Relaxed point defects in TaWN2 (P-6m2)

Each is one defect in a periodic cell, named by the atoms that it adds and removes. Nearby atoms may have rearranged, and its site needn't be the most stable one. Unless it was free, the lattice is the bulk crystal's, which may come from another functional.

One N vacancy (N31Ta16W16), relaxed in r2SCAN:
63
Lattice="1.449 7.5292 -5.7561 1.449 7.5292 5.7561 7.2449 -2.5097 5.7561" pbc="T T T"
Ta 1.451 7.537 -5.736
N 2.889 6.689 -4.288
W 4.339 7.533 -2.875
W 2.872 10.024 -2.904
N 1.445 4.194 -1.481
N 5.799 6.686 -1.483
N 4.356 9.185 -1.452
N 2.887 11.729 -1.452
N 2.913 6.693 -1.443
Ta 1.45 2.511 0.016
Ta 4.351 2.51 0.003
Ta 2.9 5.023 0.003
Ta 5.804 5.024 0.005
Ta 1.448 7.528 -0.003
Ta 4.352 7.527 0.002
Ta 7.253 7.527 0.02
Ta 2.902 10.041 -0.007
Ta 5.795 10.035 -0.001
Ta 4.343 12.55 -0.001
N 2.901 1.683 1.471
N 5.795 1.667 1.464
N 1.459 4.181 1.471
N 4.356 4.188 1.467
N 7.254 4.182 1.472
N 2.892 6.695 1.464
N 5.799 6.701 1.472
N 4.348 9.203 1.465
N 7.237 9.196 1.468
N 2.899 11.712 1.465
N 5.795 11.711 1.464
W 4.354 2.512 2.879
W 7.236 2.512 2.878
W 2.903 5.025 2.879
W 5.804 5.024 2.885
W 8.696 5.038 2.861
W 1.452 7.537 2.881
W 4.344 7.52 2.878
W 7.262 7.522 2.861
W 2.9 10.04 2.883
W 5.8 10.047 2.88
W 8.693 10.03 2.881
W 4.356 12.548 2.88
W 7.229 12.539 2.879
N 5.797 1.675 4.276
N 4.341 4.179 4.292
N 7.228 4.185 4.31
N 2.9 6.692 4.276
N 5.789 6.677 4.31
N 8.694 6.693 4.252
N 4.355 9.193 4.275
N 7.253 9.215 4.313
N 5.792 11.71 4.3
N 8.69 11.717 4.273
Ta 7.245 2.504 5.761
Ta 5.792 5.017 5.76
Ta 4.342 7.532 5.761
Ta 7.243 7.529 5.753
Ta 8.695 10.044 5.758
N 7.247 4.18 7.222
N 5.794 6.696 7.222
N 8.696 6.694 7.212
W 7.254 7.528 8.637
N 8.698 6.695 10.04
